Relaxed structures from a DFT study of an adlayer of atomic N on Si-terminated TiSi(210) (axes b < c < a)

They can include metastable forms and reference structures, such as a clean host or a free molecule. Learned potentials proposed many of the starting structures, and made any amorphous part.

A slab (NSi32Ti32), relaxed in rev-vdW-DF2 with the first 36 atoms held:
65
Lattice="10.9641 0 0 -4.5495 8.8918 0 0 0 22.5" pbc="T T F"
Si -0.157 1.901 6
Si 4.657 3.206 6
Si -2.432 6.347 6
Si 2.382 7.652 6
Ti 2.087 3.151 6.142
Ti 6.984 4.295 6.142
Ti -0.188 7.597 6.142
Ti 4.709 8.741 6.142
Ti 1.447 0.019 6.636
Ti 6.344 1.162 6.636
Ti -0.828 4.465 6.636
Ti 4.069 5.608 6.636
Si 3.774 1.107 6.778
Si 8.588 2.413 6.778
Si 1.499 5.553 6.778
Si 6.313 6.859 6.778
Si 8.401 0.67 8.426
Si 2.251 1.975 8.426
Si 6.126 5.116 8.426
Si -0.024 6.421 8.426
Ti -0.319 1.92 8.568
Ti 4.578 3.064 8.568
Ti -2.594 6.366 8.568
Ti 2.303 7.51 8.568
Ti 7.73 3.234 9.062
Ti 1.663 4.377 9.062
Ti 5.455 7.68 9.062
Ti -0.612 8.823 9.062
Si 6.182 1.181 9.204
Si -0.907 4.322 9.204
Si 3.907 5.627 9.204
Si -3.182 8.768 9.204
Si -0.155 0.744 10.852
Si 3.72 3.885 10.852
Si -2.43 5.19 10.852
Si 1.445 8.331 10.852
Ti 8.223 0.686 11.034
Ti 2.175 1.825 11.042
Ti 5.954 5.131 11.034
Ti -0.098 6.266 11.032
Ti 5.314 2.006 11.493
Ti -0.745 3.146 11.511
Ti 3.05 6.444 11.486
Ti -3.015 7.59 11.509
Si 7.633 3.12 11.64
Si 1.518 4.351 11.624
Si 5.367 7.564 11.601
Si -0.753 8.797 11.622
Ti -0.171 0.623 13.348
Ti 3.589 3.96 13.359
Ti -2.477 5.083 13.353
Si 3.969 8.318 13.402
Si 1.306 2.75 13.536
Si 6.183 3.959 13.459
Si -0.962 7.175 13.522
Ti 1.33 8.446 13.455
Ti 2.866 0.812 13.738
Ti 0.665 5.271 13.773
Ti 5.589 6.35 13.779
Ti 7.809 1.879 13.864
Si 5.074 1.955 14.23
Si -0.93 3.187 14.194
Si 2.965 6.3 14.178
Si -3.21 7.608 14.191
N 6.429 0.92 14.764

A slab (N4Si32Ti32), relaxed in rev-vdW-DF2 with the first 36 atoms held:
68
Lattice="10.9641 0 0 -4.5495 8.8918 0 0 0 22.5" pbc="T T F"
Si -0.157 1.901 6
Si 4.657 3.206 6
Si -2.432 6.347 6
Si 2.382 7.652 6
Ti 2.087 3.151 6.142
Ti 6.984 4.295 6.142
Ti -0.188 7.597 6.142
Ti 4.709 8.741 6.142
Ti 1.447 0.019 6.636
Ti 6.344 1.162 6.636
Ti -0.828 4.465 6.636
Ti 4.069 5.608 6.636
Si 3.774 1.107 6.778
Si 8.588 2.413 6.778
Si 1.499 5.553 6.778
Si 6.313 6.859 6.778
Si 8.401 0.67 8.426
Si 2.251 1.975 8.426
Si 6.126 5.116 8.426
Si -0.024 6.421 8.426
Ti -0.319 1.92 8.568
Ti 4.578 3.064 8.568
Ti -2.594 6.366 8.568
Ti 2.303 7.51 8.568
Ti 7.73 3.234 9.062
Ti 1.663 4.377 9.062
Ti 5.455 7.68 9.062
Ti -0.612 8.823 9.062
Si 6.182 1.181 9.204
Si -0.907 4.322 9.204
Si 3.907 5.627 9.204
Si -3.182 8.768 9.204
Si -0.155 0.744 10.852
Si 3.72 3.885 10.852
Si -2.43 5.19 10.852
Si 1.445 8.331 10.852
Ti 8.244 0.679 11.006
Ti 2.168 1.839 11.009
Ti 5.97 5.125 11.007
Ti -0.107 6.285 11.009
Ti 5.333 2.01 11.475
Ti -0.729 3.147 11.472
Ti 3.058 6.456 11.475
Ti -3.003 7.593 11.472
Si 7.655 3.095 11.617
Si 1.508 4.396 11.619
Si 5.38 7.541 11.617
Si -0.767 8.842 11.619
Si 1.231 2.76 13.332
Si 6.164 3.831 13.329
Si -1.044 7.205 13.332
Si 3.889 8.277 13.329
Ti -0.331 0.705 13.448
Ti -2.605 5.151 13.448
Ti 3.588 3.769 13.45
Ti 1.313 8.215 13.45
Ti 2.963 0.909 13.877
Ti 7.95 1.869 13.873
Ti 0.688 5.354 13.877
Ti 5.676 6.316 13.873
Si 5.424 1.746 14.3
Si -0.894 3.376 14.3
Si 3.149 6.192 14.299
Si -3.169 7.822 14.3
N 9.606 1.742 14.789
N 3.827 2.328 14.79
N 7.331 6.188 14.789
N 1.552 6.774 14.79

A slab (N4Si32Ti32), relaxed in rev-vdW-DF2 with the first 36 atoms held:
68
Lattice="10.9641 0 0 -4.5495 8.8918 0 0 0 22.5" pbc="T T F"
Si -0.157 1.901 6
Si 4.657 3.206 6
Si -2.432 6.347 6
Si 2.382 7.652 6
Ti 2.087 3.151 6.142
Ti 6.984 4.295 6.142
Ti -0.188 7.597 6.142
Ti 4.709 8.741 6.142
Ti 1.447 0.019 6.636
Ti 6.344 1.162 6.636
Ti -0.828 4.465 6.636
Ti 4.069 5.608 6.636
Si 3.774 1.107 6.778
Si 8.588 2.413 6.778
Si 1.499 5.553 6.778
Si 6.313 6.859 6.778
Si 8.401 0.67 8.426
Si 2.251 1.975 8.426
Si 6.126 5.116 8.426
Si -0.024 6.421 8.426
Ti -0.319 1.92 8.568
Ti 4.578 3.064 8.568
Ti -2.594 6.366 8.568
Ti 2.303 7.51 8.568
Ti 7.73 3.234 9.062
Ti 1.663 4.377 9.062
Ti 5.455 7.68 9.062
Ti -0.612 8.823 9.062
Si 6.182 1.181 9.204
Si -0.907 4.322 9.204
Si 3.907 5.627 9.204
Si -3.182 8.768 9.204
Si -0.155 0.744 10.852
Si 3.72 3.885 10.852
Si -2.43 5.19 10.852
Si 1.445 8.331 10.852
Ti 8.239 0.674 11
Ti 2.161 1.848 11.021
Ti 5.958 5.109 11.023
Ti -0.1 6.28 11.013
Ti 5.337 1.998 11.477
Ti -0.724 3.145 11.487
Ti 3.049 6.443 11.48
Ti -3.001 7.608 11.475
Si 7.67 3.084 11.597
Si 1.504 4.378 11.641
Si 5.399 7.524 11.645
Si -0.764 8.846 11.577
Si 6.203 3.775 13.31
Si -1.063 7.235 13.291
Si 3.879 8.331 13.286
Ti -0.29 0.725 13.448
Ti 3.631 3.957 13.432
Ti -2.57 5.13 13.446
Si 1.343 2.774 13.481
Ti 1.245 8.33 13.469
Ti 2.962 0.855 13.763
Ti 7.929 1.871 13.857
Ti 0.598 5.387 13.865
Ti 5.648 6.283 13.994
Si 2.969 6.355 14.133
Si 5.244 1.826 14.227
Si -0.881 3.333 14.272
Si -3.156 7.848 14.304
N 9.591 1.72 14.787
N 4.184 5.307 14.781
N 7.39 6.182 14.753
N 1.448 6.801 14.796

A slab (N4Si32Ti32), relaxed in rev-vdW-DF2 with the first 36 atoms held:
68
Lattice="10.9641 0 0 -4.5495 8.8918 0 0 0 22.5" pbc="T T F"
Si -0.157 1.901 6
Si 4.657 3.206 6
Si -2.432 6.347 6
Si 2.382 7.652 6
Ti 2.087 3.151 6.142
Ti 6.984 4.295 6.142
Ti -0.188 7.597 6.142
Ti 4.709 8.741 6.142
Ti 1.447 0.019 6.636
Ti 6.344 1.162 6.636
Ti -0.828 4.465 6.636
Ti 4.069 5.608 6.636
Si 3.774 1.107 6.778
Si 8.588 2.413 6.778
Si 1.499 5.553 6.778
Si 6.313 6.859 6.778
Si 8.401 0.67 8.426
Si 2.251 1.975 8.426
Si 6.126 5.116 8.426
Si -0.024 6.421 8.426
Ti -0.319 1.92 8.568
Ti 4.578 3.064 8.568
Ti -2.594 6.366 8.568
Ti 2.303 7.51 8.568
Ti 7.73 3.234 9.062
Ti 1.663 4.377 9.062
Ti 5.455 7.68 9.062
Ti -0.612 8.823 9.062
Si 6.182 1.181 9.204
Si -0.907 4.322 9.204
Si 3.907 5.627 9.204
Si -3.182 8.768 9.204
Si -0.155 0.744 10.852
Si 3.72 3.885 10.852
Si -2.43 5.19 10.852
Si 1.445 8.331 10.852
Ti 8.241 0.664 11.023
Ti 2.136 1.853 11.031
Ti 5.96 5.119 11.025
Ti -0.105 6.28 10.993
Ti 5.345 1.997 11.484
Ti -0.729 3.152 11.491
Ti 3.057 6.455 11.492
Ti -3.014 7.608 11.481
Si 7.675 3.085 11.575
Si 1.509 4.401 11.612
Si -0.769 8.874 11.584
Si 5.387 7.527 11.667
Si -1.009 7.2 13.233
Si 6.212 3.762 13.291
Ti -0.099 0.642 13.425
Si 1.313 2.846 13.427
Ti 3.63 3.957 13.44
Si 3.982 8.412 13.447
Ti -2.506 5.029 13.474
Ti 1.298 8.337 13.457
Ti 2.939 0.855 13.847
Ti 7.892 1.901 13.776
Ti 0.602 5.363 13.844
Ti 5.649 6.189 13.992
Si 2.966 6.379 14.131
Si -3.122 7.619 14.133
Si 5.287 1.824 14.228
Si -0.908 3.159 14.217
N 1.345 0.344 14.784
N 4.143 5.299 14.79
N 7.381 6.091 14.79
N 1.435 6.811 14.784

A slab (N4Si32Ti32), relaxed in rev-vdW-DF2 with the first 36 atoms held:
68
Lattice="10.9641 0 0 -4.5495 8.8918 0 0 0 22.5" pbc="T T F"
Si -0.157 1.901 6
Si 4.657 3.206 6
Si -2.432 6.347 6
Si 2.382 7.652 6
Ti 2.087 3.151 6.142
Ti 6.984 4.295 6.142
Ti -0.188 7.597 6.142
Ti 4.709 8.741 6.142
Ti 1.447 0.019 6.636
Ti 6.344 1.162 6.636
Ti -0.828 4.465 6.636
Ti 4.069 5.608 6.636
Si 3.774 1.107 6.778
Si 8.588 2.413 6.778
Si 1.499 5.553 6.778
Si 6.313 6.859 6.778
Si 8.401 0.67 8.426
Si 2.251 1.975 8.426
Si 6.126 5.116 8.426
Si -0.024 6.421 8.426
Ti -0.319 1.92 8.568
Ti 4.578 3.064 8.568
Ti -2.594 6.366 8.568
Ti 2.303 7.51 8.568
Ti 7.73 3.234 9.062
Ti 1.663 4.377 9.062
Ti 5.455 7.68 9.062
Ti -0.612 8.823 9.062
Si 6.182 1.181 9.204
Si -0.907 4.322 9.204
Si 3.907 5.627 9.204
Si -3.182 8.768 9.204
Si -0.155 0.744 10.852
Si 3.72 3.885 10.852
Si -2.43 5.19 10.852
Si 1.445 8.331 10.852
Ti 8.238 0.655 11.024
Ti 2.165 1.848 11.018
Ti 5.958 5.131 11.015
Ti -0.102 6.277 11.001
Ti 5.345 1.995 11.472
Ti -0.727 3.146 11.495
Ti 3.035 6.457 11.48
Ti -3.011 7.616 11.474
Si 7.673 3.085 11.568
Si 1.505 4.382 11.612
Si -0.765 8.852 11.594
Si 5.377 7.531 11.675
Ti -0.231 0.652 13.34
Si 6.218 3.783 13.253
Si -1.056 7.224 13.282
Si 1.209 2.74 13.395
Ti 1.29 8.28 13.438
Si 3.93 8.399 13.434
Ti -2.534 5.1 13.475
Ti 3.608 3.839 13.619
Ti 2.978 0.888 13.847
Ti 7.902 1.906 13.77
Ti 0.586 5.339 13.822
Ti 5.661 6.246 13.992
Si 2.943 6.342 14.138
Si -0.946 3.176 14.237
Si 5.439 1.755 14.326
Si -3.139 7.795 14.273
N 3.824 2.285 14.8
N 4.173 5.33 14.793
N 7.392 6.146 14.766
N 1.41 6.781 14.786

A slab (N6Si32Ti32), relaxed in rev-vdW-DF2 with the first 36 atoms held:
70
Lattice="10.9641 0 0 -4.5495 8.8918 0 0 0 22.5" pbc="T T F"
Si -0.157 1.901 6
Si 4.657 3.206 6
Si -2.432 6.347 6
Si 2.382 7.652 6
Ti 2.087 3.151 6.142
Ti 6.984 4.295 6.142
Ti -0.188 7.597 6.142
Ti 4.709 8.741 6.142
Ti 1.447 0.019 6.636
Ti 6.344 1.162 6.636
Ti -0.828 4.465 6.636
Ti 4.069 5.608 6.636
Si 3.774 1.107 6.778
Si 8.588 2.413 6.778
Si 1.499 5.553 6.778
Si 6.313 6.859 6.778
Si 8.401 0.67 8.426
Si 2.251 1.975 8.426
Si 6.126 5.116 8.426
Si -0.024 6.421 8.426
Ti -0.319 1.92 8.568
Ti 4.578 3.064 8.568
Ti -2.594 6.366 8.568
Ti 2.303 7.51 8.568
Ti 7.73 3.234 9.062
Ti 1.663 4.377 9.062
Ti 5.455 7.68 9.062
Ti -0.612 8.823 9.062
Si 6.182 1.181 9.204
Si -0.907 4.322 9.204
Si 3.907 5.627 9.204
Si -3.182 8.768 9.204
Si -0.155 0.744 10.852
Si 3.72 3.885 10.852
Si -2.43 5.19 10.852
Si 1.445 8.331 10.852
Ti 8.24 0.65 10.997
Ti 2.163 1.848 10.993
Ti 5.965 5.096 10.997
Ti -0.112 6.294 10.993
Ti 5.322 2.002 11.464
Ti -0.713 3.158 11.465
Ti 3.047 6.448 11.464
Ti -2.988 7.604 11.465
Si 7.699 3.048 11.621
Si 1.499 4.416 11.588
Si 5.424 7.494 11.622
Si -0.776 8.862 11.588
Si 6.211 3.834 13.229
Si 3.937 8.28 13.229
Si 1.229 2.796 13.292
Si -1.046 7.241 13.292
Ti -0.276 0.687 13.454
Ti -2.551 5.133 13.454
Ti 3.569 3.925 13.606
Ti 1.293 8.371 13.603
Ti 2.9 0.917 13.838
Ti 0.625 5.364 13.838
Ti 7.947 1.82 13.995
Ti 5.672 6.265 13.995
Si 5.243 1.919 14.165
Si 2.968 6.366 14.166
Si -0.857 3.354 14.304
Si -3.132 7.8 14.304
N 6.475 0.919 14.824
N 9.677 1.708 14.786
N 3.705 2.336 14.811
N 4.199 5.365 14.825
N 7.402 6.154 14.786
N 1.43 6.782 14.811

A slab (N6Si32Ti32), relaxed in rev-vdW-DF2 with the first 36 atoms held:
70
Lattice="10.9641 0 0 -4.5495 8.8918 0 0 0 22.5" pbc="T T F"
Si -0.157 1.901 6
Si 4.657 3.206 6
Si -2.432 6.347 6
Si 2.382 7.652 6
Ti 2.087 3.151 6.142
Ti 6.984 4.295 6.142
Ti -0.188 7.597 6.142
Ti 4.709 8.741 6.142
Ti 1.447 0.019 6.636
Ti 6.344 1.162 6.636
Ti -0.828 4.465 6.636
Ti 4.069 5.608 6.636
Si 3.774 1.107 6.778
Si 8.588 2.413 6.778
Si 1.499 5.553 6.778
Si 6.313 6.859 6.778
Si 8.401 0.67 8.426
Si 2.251 1.975 8.426
Si 6.126 5.116 8.426
Si -0.024 6.421 8.426
Ti -0.319 1.92 8.568
Ti 4.578 3.064 8.568
Ti -2.594 6.366 8.568
Ti 2.303 7.51 8.568
Ti 7.73 3.234 9.062
Ti 1.663 4.377 9.062
Ti 5.455 7.68 9.062
Ti -0.612 8.823 9.062
Si 6.182 1.181 9.204
Si -0.907 4.322 9.204
Si 3.907 5.627 9.204
Si -3.182 8.768 9.204
Si -0.155 0.744 10.852
Si 3.72 3.885 10.852
Si -2.43 5.19 10.852
Si 1.445 8.331 10.852
Ti 8.243 0.655 11.003
Ti 2.15 1.848 10.997
Ti 5.973 5.101 10.988
Ti -0.121 6.303 11.001
Ti 5.323 2.008 11.461
Ti -0.725 3.172 11.456
Ti 3.08 6.448 11.478
Ti -3.001 7.586 11.474
Si 7.687 3.052 11.62
Si 1.504 4.447 11.582
Si 5.411 7.509 11.585
Si -0.789 8.88 11.634
Si 1.204 2.838 13.23
Si 6.16 3.849 13.238
Si -0.987 7.181 13.306
Si 3.968 8.239 13.275
Ti 3.547 3.88 13.433
Ti -2.563 5.073 13.424
Ti -0.226 0.693 13.624
Ti 1.363 8.311 13.618
Ti 0.716 5.357 13.878
Ti 5.649 6.244 13.853
Ti 2.822 0.954 13.965
Ti 7.929 1.829 13.971
Si 5.239 1.898 14.137
Si -3.138 7.563 14.172
Si -0.856 3.379 14.323
Si 3.155 6.245 14.338
N 1.284 0.247 14.834
N 6.476 0.918 14.817
N 9.62 1.758 14.815
N 3.731 2.418 14.782
N 7.299 6.058 14.802
N 1.548 6.763 14.829

A slab (N6Si32Ti32), relaxed in rev-vdW-DF2 with the first 36 atoms held:
70
Lattice="10.9641 0 0 -4.5495 8.8918 0 0 0 22.5" pbc="T T F"
Si -0.157 1.901 6
Si 4.657 3.206 6
Si -2.432 6.347 6
Si 2.382 7.652 6
Ti 2.087 3.151 6.142
Ti 6.984 4.295 6.142
Ti -0.188 7.597 6.142
Ti 4.709 8.741 6.142
Ti 1.447 0.019 6.636
Ti 6.344 1.162 6.636
Ti -0.828 4.465 6.636
Ti 4.069 5.608 6.636
Si 3.774 1.107 6.778
Si 8.588 2.413 6.778
Si 1.499 5.553 6.778
Si 6.313 6.859 6.778
Si 8.401 0.67 8.426
Si 2.251 1.975 8.426
Si 6.126 5.116 8.426
Si -0.024 6.421 8.426
Ti -0.319 1.92 8.568
Ti 4.578 3.064 8.568
Ti -2.594 6.366 8.568
Ti 2.303 7.51 8.568
Ti 7.73 3.234 9.062
Ti 1.663 4.377 9.062
Ti 5.455 7.68 9.062
Ti -0.612 8.823 9.062
Si 6.182 1.181 9.204
Si -0.907 4.322 9.204
Si 3.907 5.627 9.204
Si -3.182 8.768 9.204
Si -0.155 0.744 10.852
Si 3.72 3.885 10.852
Si -2.43 5.19 10.852
Si 1.445 8.331 10.852
Ti 8.241 0.672 10.983
Ti 2.128 1.861 11.015
Ti 5.963 5.096 11.013
Ti -0.123 6.295 10.989
Ti 5.354 2.006 11.484
Ti -0.732 3.144 11.478
Ti 3.072 6.453 11.474
Ti -3.007 7.607 11.471
Si 3.779 0.015 11.571
Si 7.68 3.072 11.578
Si 1.49 4.446 11.635
Si 5.418 7.499 11.613
Si -1.011 7.26 13.191
Si 6.235 3.765 13.306
Si 3.933 8.314 13.251
Si 1.383 2.842 13.358
Ti 3.666 3.991 13.443
Ti 1.29 8.381 13.464
Ti -0.155 0.622 13.578
Ti -2.463 5.059 13.604
Ti 2.944 0.889 13.848
Ti 7.933 1.826 13.825
Ti 0.57 5.429 13.976
Ti 5.653 6.228 13.968
Si 2.984 6.383 14.128
Si -0.826 3.11 14.172
Si -3.107 7.618 14.171
Si 5.271 1.856 14.253
N 1.415 0.323 14.821
N 9.569 1.618 14.806
N -0.963 4.688 14.832
N 4.177 5.331 14.803
N 7.343 6.113 14.823
N 1.481 6.894 14.79

A slab (N6Si32Ti32), relaxed in rev-vdW-DF2 with the first 36 atoms held:
70
Lattice="10.9641 0 0 -4.5495 8.8918 0 0 0 22.5" pbc="T T F"
Si -0.157 1.901 6
Si 4.657 3.206 6
Si -2.432 6.347 6
Si 2.382 7.652 6
Ti 2.087 3.151 6.142
Ti 6.984 4.295 6.142
Ti -0.188 7.597 6.142
Ti 4.709 8.741 6.142
Ti 1.447 0.019 6.636
Ti 6.344 1.162 6.636
Ti -0.828 4.465 6.636
Ti 4.069 5.608 6.636
Si 3.774 1.107 6.778
Si 8.588 2.413 6.778
Si 1.499 5.553 6.778
Si 6.313 6.859 6.778
Si 8.401 0.67 8.426
Si 2.251 1.975 8.426
Si 6.126 5.116 8.426
Si -0.024 6.421 8.426
Ti -0.319 1.92 8.568
Ti 4.578 3.064 8.568
Ti -2.594 6.366 8.568
Ti 2.303 7.51 8.568
Ti 7.73 3.234 9.062
Ti 1.663 4.377 9.062
Ti 5.455 7.68 9.062
Ti -0.612 8.823 9.062
Si 6.182 1.181 9.204
Si -0.907 4.322 9.204
Si 3.907 5.627 9.204
Si -3.182 8.768 9.204
Si -0.155 0.744 10.852
Si 3.72 3.885 10.852
Si -2.43 5.19 10.852
Si 1.445 8.331 10.852
Ti 8.236 0.653 10.993
Ti 2.14 1.851 11.009
Ti 5.966 5.085 11.013
Ti -0.111 6.284 10.981
Ti 5.332 2.013 11.456
Ti -0.709 3.172 11.471
Ti 3.071 6.451 11.477
Ti -2.992 7.6 11.478
Si 7.704 3.044 11.62
Si 1.508 4.428 11.594
Si 5.43 7.492 11.617
Si -0.769 8.888 11.584
Si -0.99 7.213 13.236
Si 6.211 3.777 13.255
Si 3.975 8.307 13.251
Si 1.355 2.878 13.351
Ti 3.658 4.019 13.431
Ti -2.515 5.059 13.435
Ti -0.147 0.694 13.607
Ti 1.284 8.44 13.666
Ti 2.875 0.889 13.818
Ti 0.653 5.405 13.856
Ti 7.953 1.837 13.98
Ti 5.678 6.208 13.983
Si 3.005 6.398 14.168
Si -3.103 7.592 14.17
Si -0.804 3.348 14.284
Si 5.071 1.963 14.353
N 1.404 0.281 14.843
N 6.463 1 14.815
N 9.67 1.744 14.804
N 4.193 5.336 14.818
N 7.4 6.056 14.799
N 1.478 6.809 14.828

A slab (N8Si32Ti32), relaxed in rev-vdW-DF2 with the first 36 atoms held:
72
Lattice="10.9641 0 0 -4.5495 8.8918 0 0 0 22.5" pbc="T T F"
Si -0.157 1.901 6
Si 4.657 3.206 6
Si -2.432 6.347 6
Si 2.382 7.652 6
Ti 2.087 3.151 6.142
Ti 6.984 4.295 6.142
Ti -0.188 7.597 6.142
Ti 4.709 8.741 6.142
Ti 1.447 0.019 6.636
Ti 6.344 1.162 6.636
Ti -0.828 4.465 6.636
Ti 4.069 5.608 6.636
Si 3.774 1.107 6.778
Si 8.588 2.413 6.778
Si 1.499 5.553 6.778
Si 6.313 6.859 6.778
Si 8.401 0.67 8.426
Si 2.251 1.975 8.426
Si 6.126 5.116 8.426
Si -0.024 6.421 8.426
Ti -0.319 1.92 8.568
Ti 4.578 3.064 8.568
Ti -2.594 6.366 8.568
Ti 2.303 7.51 8.568
Ti 7.73 3.234 9.062
Ti 1.663 4.377 9.062
Ti 5.455 7.68 9.062
Ti -0.612 8.823 9.062
Si 6.182 1.181 9.204
Si -0.907 4.322 9.204
Si 3.907 5.627 9.204
Si -3.182 8.768 9.204
Si -0.155 0.744 10.852
Si 3.72 3.885 10.852
Si -2.43 5.19 10.852
Si 1.445 8.331 10.852
Ti 8.242 0.65 10.984
Ti 2.14 1.897 10.996
Ti 5.961 5.09 10.997
Ti -0.183 6.332 10.957
Ti 3.06 6.468 11.422
Ti 5.342 2.004 11.488
Ti -0.731 3.155 11.492
Ti -3.009 7.617 11.461
Si 3.752 0.032 11.573
Si 7.697 3.041 11.609
Si 5.421 7.479 11.614
Si 1.418 4.475 11.652
N 2.303 5.272 13.025
Si -1.088 7.313 13.235
Si 3.891 8.247 13.189
Si 1.228 2.629 13.264
Si 6.247 3.844 13.264
Ti -0.294 0.578 13.446
Ti 3.678 3.908 13.638
Ti -2.496 5.148 13.643
Ti 1.268 8.433 13.623
Ti 2.934 0.921 13.889
Ti 7.926 1.746 13.955
Ti 0.447 5.504 14.033
Ti 5.664 6.269 13.98
Si 5.259 1.941 14.229
Si -0.816 3.115 14.207
Si 2.917 6.407 14.264
Si -3.134 7.808 14.35
N 9.626 1.592 14.801
N 7.348 6.195 14.849
N 6.48 0.928 14.867
N 3.727 2.346 14.882
N -1.031 4.659 14.895
N 4.168 5.44 14.868
N 1.418 6.901 14.899

A slab (N8Si32Ti32), relaxed in rev-vdW-DF2 with the first 36 atoms held:
72
Lattice="10.9641 0 0 -4.5495 8.8918 0 0 0 22.5" pbc="T T F"
Si -0.157 1.901 6
Si 4.657 3.206 6
Si -2.432 6.347 6
Si 2.382 7.652 6
Ti 2.087 3.151 6.142
Ti 6.984 4.295 6.142
Ti -0.188 7.597 6.142
Ti 4.709 8.741 6.142
Ti 1.447 0.019 6.636
Ti 6.344 1.162 6.636
Ti -0.828 4.465 6.636
Ti 4.069 5.608 6.636
Si 3.774 1.107 6.778
Si 8.588 2.413 6.778
Si 1.499 5.553 6.778
Si 6.313 6.859 6.778
Si 8.401 0.67 8.426
Si 2.251 1.975 8.426
Si 6.126 5.116 8.426
Si -0.024 6.421 8.426
Ti -0.319 1.92 8.568
Ti 4.578 3.064 8.568
Ti -2.594 6.366 8.568
Ti 2.303 7.51 8.568
Ti 7.73 3.234 9.062
Ti 1.663 4.377 9.062
Ti 5.455 7.68 9.062
Ti -0.612 8.823 9.062
Si 6.182 1.181 9.204
Si -0.907 4.322 9.204
Si 3.907 5.627 9.204
Si -3.182 8.768 9.204
Si -0.155 0.744 10.852
Si 3.72 3.885 10.852
Si -2.43 5.19 10.852
Si 1.445 8.331 10.852
Ti 8.242 0.644 10.977
Ti 2.136 1.86 10.977
Ti 5.967 5.09 10.977
Ti -0.138 6.306 10.977
Ti 5.343 2.011 11.468
Ti -0.723 3.156 11.463
Ti 3.069 6.457 11.468
Ti -2.998 7.602 11.463
Si 3.765 0.036 11.593
Si 7.712 3.031 11.593
Si 1.49 4.482 11.593
Si 5.437 7.477 11.593
Si 1.29 2.832 13.212
Si 6.261 3.835 13.217
Si -0.985 7.278 13.213
Si 3.986 8.281 13.217
Ti -0.134 0.612 13.592
Ti 3.623 3.981 13.585
Ti -2.409 5.058 13.592
Ti 1.348 8.427 13.585
Ti 2.892 0.979 13.956
Ti 7.965 1.773 13.957
Ti 0.617 5.425 13.956
Ti 5.69 6.219 13.956
Si 5.278 1.961 14.184
Si -0.804 3.135 14.18
Si 3.004 6.407 14.184
Si -3.078 7.581 14.181
N 1.368 0.266 14.842
N 6.498 0.954 14.842
N 9.646 1.634 14.825
N 3.759 2.421 14.827
N -0.906 4.712 14.842
N 4.223 5.4 14.842
N 7.371 6.08 14.825
N 1.484 6.867 14.827

A slab (N8Si32Ti32), relaxed in rev-vdW-DF2 with the first 36 atoms held:
72
Lattice="10.9641 0 0 -4.5495 8.8918 0 0 0 22.5" pbc="T T F"
Si -0.157 1.901 6
Si 4.657 3.206 6
Si -2.432 6.347 6
Si 2.382 7.652 6
Ti 2.087 3.151 6.142
Ti 6.984 4.295 6.142
Ti -0.188 7.597 6.142
Ti 4.709 8.741 6.142
Ti 1.447 0.019 6.636
Ti 6.344 1.162 6.636
Ti -0.828 4.465 6.636
Ti 4.069 5.608 6.636
Si 3.774 1.107 6.778
Si 8.588 2.413 6.778
Si 1.499 5.553 6.778
Si 6.313 6.859 6.778
Si 8.401 0.67 8.426
Si 2.251 1.975 8.426
Si 6.126 5.116 8.426
Si -0.024 6.421 8.426
Ti -0.319 1.92 8.568
Ti 4.578 3.064 8.568
Ti -2.594 6.366 8.568
Ti 2.303 7.51 8.568
Ti 7.73 3.234 9.062
Ti 1.663 4.377 9.062
Ti 5.455 7.68 9.062
Ti -0.612 8.823 9.062
Si 6.182 1.181 9.204
Si -0.907 4.322 9.204
Si 3.907 5.627 9.204
Si -3.182 8.768 9.204
Si -0.155 0.744 10.852
Si 3.72 3.885 10.852
Si -2.43 5.19 10.852
Si 1.445 8.331 10.852
Ti 8.244 0.639 10.988
Ti 2.15 1.863 10.998
Ti 5.971 5.082 10.999
Ti -0.147 6.331 10.987
Ti 5.353 2.016 11.438
Ti -0.675 3.162 11.413
Ti 3.065 6.449 11.43
Ti -2.99 7.625 11.463
Si 3.762 0.028 11.646
Si 1.49 4.509 11.561
Si 5.43 7.481 11.622
Si 7.749 3.037 11.653
Si 1.188 2.83 13.134
Si 6.224 3.81 13.236
Si 3.878 8.228 13.2
Si -1.091 7.267 13.277
Ti -0.326 0.646 13.519
Ti 3.594 3.925 13.527
Ti -2.469 5.08 13.621
Ti 1.301 8.307 13.597
Ti 0.485 5.32 13.866
Ti 2.633 0.946 13.963
Ti 7.795 1.686 13.976
Ti 5.626 6.208 13.971
Si 5.133 1.873 14.065
Si 2.904 6.308 14.144
Si -3.161 7.675 14.321
N 0.93 1.915 14.644
N 3.652 2.384 14.745
N -0.951 4.282 14.665
N 6.304 0.881 14.829
N 4.156 5.363 14.818
N 7.326 6.074 14.836
N 1.383 6.737 14.802
N 9.393 1.421 14.933
Si -0.52 2.717 15.233
